Relaxed structures: HfMnGaC

In HfMnGaC, the spins of the Mn atoms were started parallel, alternating in sign from one plane of Mn to the next, or absent. Indices refer to the conventional cell of the ordered crystal (P-6m2). The atoms, the lattice and the sizes of the moments relaxed in each state.

HfMnGaC (P-6m2), spins ferromagnetic, relaxed in PBEsol (VASP):
{"group": "P-6m2", "cell": {"a": 3.09, "c": 12.765}, "sites": [["C", "2i", "2/3", "1/3", 0.2166], ["Ga", "1a", 0, 0, 0], ["Ga", "1d", "1/3", "2/3", 0.5], ["Hf", "2g", 0, 0, 0.3211], ["Mn", "2h", "1/3", "2/3", 0.1514]]}

HfMnGaC (P-6m2), spins ferromagnetic, relaxed in LDA (GPAW) (doubtful):
{"group": "P-6m2", "cell": {"a": 3.056, "c": 12.689}, "sites": [["C", "2i", "2/3", "1/3", 0.2145], ["Ga", "1a", 0, 0, 0], ["Ga", "1d", "1/3", "2/3", 0.5], ["Hf", "2g", 0, 0, 0.3208], ["Mn", "2h", "1/3", "2/3", 0.1504]]}

HfMnGaC (P-6m2), spins ferromagnetic, relaxed in r2SCAN (GPAW) (doubtful):
{"group": "P-6m2", "cell": {"a": 3.137, "c": 12.969}, "sites": [["C", "2i", "2/3", "1/3", 0.2218], ["Ga", "1a", 0, 0, 0], ["Ga", "1d", "1/3", "2/3", 0.5], ["Hf", "2g", 0, 0, 0.3257], ["Mn", "2h", "1/3", "2/3", 0.1504]]}

HfMnGaC (P-6m2), no spin, relaxed in PBEsol (VASP):
{"group": "P-6m2", "cell": {"a": 3.082, "c": 12.727}, "sites": [["C", "2i", "2/3", "1/3", 0.2147], ["Ga", "1a", 0, 0, 0], ["Ga", "1d", "1/3", "2/3", 0.5], ["Hf", "2g", 0, 0, 0.32], ["Mn", "2h", "1/3", "2/3", 0.1509]]}

HfMnGaC (P-6m2), no spin, relaxed in LDA (GPAW):
{"group": "P-6m2", "cell": {"a": 3.059, "c": 12.619}, "sites": [["C", "2i", "2/3", "1/3", 0.2131], ["Ga", "1a", 0, 0, 0], ["Ga", "1d", "1/3", "2/3", 0.5], ["Hf", "2g", 0, 0, 0.3199], ["Mn", "2h", "1/3", "2/3", 0.1499]]}

HfMnGaC (P-6m2), no spin, relaxed in r2SCAN (GPAW):
{"group": "P-6m2", "cell": {"a": 3.114, "c": 12.763}, "sites": [["C", "2i", "2/3", "1/3", 0.2144], ["Ga", "1a", 0, 0, 0], ["Ga", "1d", "1/3", "2/3", 0.5], ["Hf", "2g", 0, 0, 0.3198], ["Mn", "2h", "1/3", "2/3", 0.1511]]}
